Relaxed structures: P63/mmc WS2(0001) on Pmc21 AlGaN2(100) [wurtzite (11-20)]

10 cells of WS2(0001) on 3 of AlGaN2(100), with [1-100] along [010]; the film is strained by −0.9% and −3.6% in the plane and +1.8% along its normal. The learned potential PET-MAD placed the film on the substrate, for up to three pairs of terminations. DFT then relaxed up to 6 Å on each side of the interface, with the rest of the substrate held and the rest of the film rigid, and the same atoms of each slab alone.

The interface (36 Al, 36 Ga, 72 N, 80 S and 40 W atoms), relaxed in r2SCAN+rVV10:
264
Lattice="0 5.4351 0 -15.2632 0 0 0 0 56" pbc="T T F"
N -14.648 0.947 7.04
N -9.56 0.947 7.04
N -4.472 0.947 7.04
N -12.105 4.485 7.04
N -7.017 4.485 7.04
N -1.93 4.485 7.04
Ga -12.839 0.736 7.22
Ga -7.752 0.736 7.22
Ga -2.664 0.736 7.22
Ga -10.296 4.695 7.22
Ga -5.208 4.695 7.22
Ga -0.12 4.695 7.22
Al -15.259 1.836 8.548
Al -10.171 1.836 8.548
Al -5.084 1.836 8.548
Al -12.718 3.597 8.547
Al -7.631 3.597 8.547
Al -2.543 3.597 8.547
N -12.06 1.845 8.573
N -6.972 1.845 8.573
N -1.884 1.845 8.573
N -14.607 3.588 8.574
N -9.519 3.588 8.574
N -4.431 3.588 8.574
N -12.142 4.481 10.149
N -7.054 4.481 10.149
N -1.966 4.481 10.149
Ga -12.723 0.906 10.173
Ga -7.635 0.906 10.173
Ga -2.547 0.906 10.173
N -14.685 0.953 10.15
N -9.597 0.953 10.15
N -4.509 0.953 10.15
Ga -10.18 4.528 10.174
Ga -5.092 4.528 10.174
Ga -0.004 4.528 10.174
N -12.069 1.85 11.723
Al -10.177 1.818 11.725
N -6.981 1.85 11.723
Al -5.09 1.818 11.725
N -1.894 1.85 11.723
Al -0.002 1.818 11.725
N -14.614 3.585 11.724
Al -12.722 3.617 11.725
N -9.526 3.585 11.724
Al -7.634 3.617 11.725
N -4.438 3.585 11.724
Al -2.546 3.617 11.725
N -14.683 0.944 13.292
Ga -12.722 0.915 13.292
N -9.595 0.944 13.292
Ga -7.634 0.915 13.292
N -4.507 0.944 13.292
Ga -2.546 0.915 13.292
N -12.139 4.491 13.292
Ga -10.178 4.52 13.292
N -7.051 4.491 13.292
Ga -5.09 4.52 13.292
N -1.963 4.491 13.292
Ga -0.002 4.52 13.292
Al -10.176 1.816 14.863
Al -5.088 1.816 14.863
Al 0 1.816 14.863
N -12.064 1.854 14.863
N -6.976 1.854 14.863
N -1.889 1.854 14.863
N -14.608 3.581 14.863
Al -12.72 3.619 14.863
N -9.52 3.581 14.863
Al -7.632 3.619 14.863
N -4.433 3.581 14.863
Al -2.544 3.619 14.863
N -14.683 0.944 16.434
Ga -12.722 0.915 16.434
N -9.595 0.944 16.434
Ga -7.634 0.915 16.434
N -4.507 0.944 16.434
Ga -2.546 0.915 16.434
N -12.139 4.491 16.434
Ga -10.178 4.52 16.434
N -7.051 4.491 16.434
Ga -5.09 4.52 16.434
N -1.963 4.491 16.434
Ga -0.002 4.52 16.434
Al -10.176 1.816 18.005
Al -5.088 1.816 18.005
Al 0 1.816 18.005
N -12.064 1.854 18.005
N -6.976 1.854 18.005
N -1.889 1.854 18.005
N -14.608 3.581 18.005
Al -12.72 3.619 18.005
N -9.52 3.581 18.005
Al -7.632 3.619 18.005
N -4.433 3.581 18.005
Al -2.544 3.619 18.005
N -14.678 0.937 19.571
Ga -12.72 0.914 19.573
N -9.59 0.94 19.57
Ga -7.633 0.916 19.574
N -4.5 0.937 19.565
Ga -2.542 0.913 19.575
N -12.131 4.497 19.566
Ga -10.173 4.52 19.575
N -7.047 4.496 19.573
Ga -5.089 4.519 19.572
N -1.958 4.493 19.571
Ga -0.002 4.518 19.573
Al -15.261 1.815 21.132
N -12.068 1.844 21.14
Al -10.175 1.82 21.128
N -6.979 1.845 21.14
Al -5.087 1.817 21.117
N -1.891 1.84 21.145
N -14.61 3.585 21.136
Al -12.718 3.614 21.118
N -9.523 3.591 21.144
Al -7.63 3.617 21.135
N -4.437 3.588 21.138
Al -2.544 3.61 21.128
N -14.668 0.926 22.719
N -9.58 0.936 22.71
N -4.493 0.93 22.701
Ga -15.26 4.521 22.746
N -12.125 4.499 22.703
N -7.036 4.502 22.724
Ga -5.079 4.529 22.748
N -1.949 4.492 22.712
Ga -12.712 0.9 22.75
Ga -7.627 0.908 22.752
Ga -2.537 0.897 22.756
Ga -10.168 4.531 22.755
Al -0.093 1.948 24.113
Al -10.246 1.974 24.098
Al -5.182 1.981 24.058
Al -12.816 3.448 24.06
Al -7.722 3.476 24.119
Al -2.61 3.453 24.104
N -4.385 3.576 24.25
N -1.865 1.828 24.276
N -12.021 1.853 24.255
N -6.951 1.859 24.26
N -14.587 3.567 24.251
N -9.494 3.594 24.269
S -9.36 1.249 27.067
S -12.408 1.253 27.138
S -6.261 1.252 27.13
S -3.272 1.252 27.097
S -0.156 1.251 27.077
S -13.893 3.985 27.13
S -10.898 3.976 27.101
S -7.792 3.969 27.081
S -4.779 3.994 27.141
S -1.727 3.975 27.061
W -13.919 0.341 28.717
W -10.876 0.339 28.695
W -7.816 0.343 28.672
W -4.764 0.341 28.734
W -1.716 0.349 28.656
W -12.395 3.053 28.722
W -9.347 3.061 28.658
W -6.287 3.056 28.709
W -3.245 3.06 28.684
W -0.184 3.063 28.663
S -1.708 3.984 30.249
S -12.391 1.246 30.309
S -9.338 1.265 30.256
S -6.309 1.251 30.298
S -3.216 1.261 30.282
S -0.203 1.267 30.262
S -13.939 3.964 30.294
S -10.852 3.97 30.282
S -7.832 3.978 30.263
S -4.758 3.96 30.307
S -13.92 0.326 33.408
S -10.867 0.326 33.408
S -7.814 0.326 33.408
S -4.762 0.326 33.408
S -1.709 0.326 33.408
S -12.393 3.044 33.408
S -9.341 3.044 33.408
S -6.288 3.044 33.408
S -3.236 3.044 33.408
S -0.183 3.044 33.408
W -12.394 1.239 34.994
W -9.341 1.239 34.994
W -6.288 1.239 34.994
W -3.236 1.239 34.994
W -0.183 1.239 34.994
W -13.92 3.957 34.994
W -10.867 3.957 34.994
W -7.815 3.957 34.994
W -4.762 3.957 34.994
W -1.71 3.957 34.994
S -13.92 0.327 36.58
S -10.867 0.327 36.58
S -7.814 0.327 36.58
S -4.762 0.327 36.58
S -1.709 0.327 36.58
S -12.393 3.045 36.58
S -9.341 3.045 36.58
S -6.288 3.045 36.58
S -3.235 3.045 36.58
S -0.183 3.045 36.58
S -12.392 1.232 39.728
S -9.339 1.232 39.728
S -6.287 1.232 39.728
S -3.234 1.232 39.728
S -0.181 1.232 39.728
S -13.918 3.95 39.728
S -10.866 3.95 39.728
S -7.813 3.95 39.728
S -4.76 3.95 39.728
S -1.708 3.95 39.728
W -13.918 0.319 41.314
W -10.866 0.319 41.314
W -7.813 0.319 41.314
W -4.76 0.319 41.314
W -1.708 0.319 41.314
W -12.392 3.037 41.314
W -9.339 3.037 41.314
W -6.287 3.037 41.314
W -3.234 3.037 41.314
W -0.181 3.037 41.314
S -12.392 1.232 42.9
S -9.339 1.232 42.9
S -6.286 1.232 42.9
S -3.234 1.232 42.9
S -0.181 1.232 42.9
S -13.918 3.95 42.9
S -10.865 3.95 42.9
S -7.813 3.95 42.9
S -4.76 3.95 42.9
S -1.707 3.95 42.9
S -13.926 0.312 45.959
S -10.874 0.312 45.959
S -7.821 0.312 45.959
S -4.768 0.312 45.959
S -1.716 0.312 45.959
S -12.4 3.029 45.959
S -9.347 3.029 45.959
S -6.295 3.029 45.959
S -3.242 3.029 45.959
S -0.189 3.029 45.959
W -12.401 1.225 47.545
W -9.348 1.225 47.545
W -6.295 1.225 47.545
W -3.243 1.225 47.545
W -0.19 1.225 47.545
W -13.927 3.943 47.545
W -10.874 3.943 47.545
W -7.822 3.943 47.545
W -4.769 3.943 47.545
W -1.716 3.943 47.545
S -13.925 0.314 49.13
S -10.872 0.314 49.13
S -7.819 0.314 49.13
S -4.767 0.314 49.13
S -1.714 0.314 49.13
S -12.399 3.031 49.13
S -9.346 3.031 49.13
S -6.293 3.031 49.13
S -3.24 3.031 49.13
S -0.188 3.031 49.13

The strained slab of P63/mmc WS2(0001) alone (80 S and 40 W atoms), relaxed in r2SCAN+rVV10:
120
Lattice="0 5.4351 0 -15.2632 0 0 0 0 35.84" pbc="T T F"
S -12.395 1.233 6.944
S -9.342 1.233 6.944
S -6.289 1.233 6.944
S -3.237 1.234 6.944
S -0.184 1.233 6.944
S -13.921 3.951 6.944
S -10.868 3.951 6.944
S -7.816 3.951 6.944
S -4.763 3.951 6.944
S -1.71 3.951 6.944
W -13.923 0.321 8.53
W -10.87 0.321 8.53
W -7.818 0.321 8.53
W -4.765 0.321 8.53
W -1.712 0.321 8.53
W -12.396 3.038 8.53
W -9.344 3.038 8.53
W -6.291 3.038 8.53
W -3.239 3.038 8.53
W -0.186 3.038 8.53
S -12.396 1.236 10.117
S -9.344 1.236 10.116
S -6.291 1.236 10.117
S -3.238 1.236 10.117
S -0.185 1.236 10.117
S -13.922 3.954 10.117
S -10.87 3.954 10.116
S -7.818 3.954 10.117
S -4.765 3.954 10.117
S -1.711 3.954 10.117
S -13.933 0.31 13.175
S -10.88 0.31 13.175
S -7.828 0.31 13.175
S -4.775 0.31 13.175
S -1.722 0.31 13.175
S -12.407 3.028 13.175
S -9.354 3.028 13.175
S -6.301 3.028 13.175
S -3.249 3.028 13.175
S -0.196 3.028 13.175
W -12.407 1.223 14.76
W -9.354 1.223 14.76
W -6.302 1.223 14.76
W -3.249 1.223 14.76
W -0.197 1.223 14.76
W -13.933 3.941 14.76
W -10.881 3.941 14.76
W -7.828 3.941 14.76
W -4.775 3.941 14.76
W -1.723 3.941 14.76
S -13.933 0.311 16.346
S -10.88 0.311 16.346
S -7.828 0.311 16.346
S -4.775 0.311 16.346
S -1.722 0.311 16.346
S -12.406 3.029 16.346
S -9.354 3.029 16.346
S -6.301 3.029 16.346
S -3.249 3.029 16.346
S -0.196 3.029 16.346
S -12.405 1.216 19.495
S -9.352 1.216 19.495
S -6.3 1.216 19.495
S -3.247 1.216 19.495
S -0.195 1.216 19.495
S -13.931 3.934 19.495
S -10.879 3.934 19.495
S -7.826 3.934 19.495
S -4.774 3.934 19.495
S -1.721 3.934 19.495
W -13.932 0.303 21.08
W -10.879 0.303 21.08
W -7.826 0.303 21.08
W -4.774 0.303 21.08
W -1.721 0.303 21.08
W -12.405 3.021 21.08
W -9.353 3.021 21.08
W -6.3 3.021 21.08
W -3.247 3.021 21.08
W -0.195 3.021 21.08
S -12.405 1.216 22.666
S -9.352 1.216 22.666
S -6.3 1.216 22.666
S -3.247 1.216 22.666
S -0.194 1.216 22.666
S -13.931 3.934 22.666
S -10.879 3.934 22.666
S -7.826 3.934 22.666
S -4.773 3.934 22.666
S -1.721 3.934 22.666
S -13.94 0.296 25.725
S -10.887 0.296 25.725
S -7.834 0.296 25.725
S -4.782 0.296 25.725
S -1.729 0.296 25.725
S -12.413 3.013 25.725
S -9.361 3.013 25.725
S -6.308 3.013 25.725
S -3.255 3.013 25.725
S -0.203 3.013 25.725
W -12.414 1.209 27.311
W -9.361 1.209 27.311
W -6.309 1.209 27.311
W -3.256 1.209 27.311
W -0.203 1.209 27.311
W -13.94 3.927 27.311
W -10.888 3.927 27.311
W -7.835 3.927 27.311
W -4.782 3.927 27.311
W -1.73 3.927 27.311
S -13.938 0.298 28.896
S -10.885 0.298 28.896
S -7.833 0.298 28.896
S -4.78 0.298 28.896
S -1.728 0.298 28.896
S -12.412 3.015 28.896
S -9.359 3.015 28.896
S -6.306 3.015 28.896
S -3.254 3.015 28.896
S -0.201 3.015 28.896
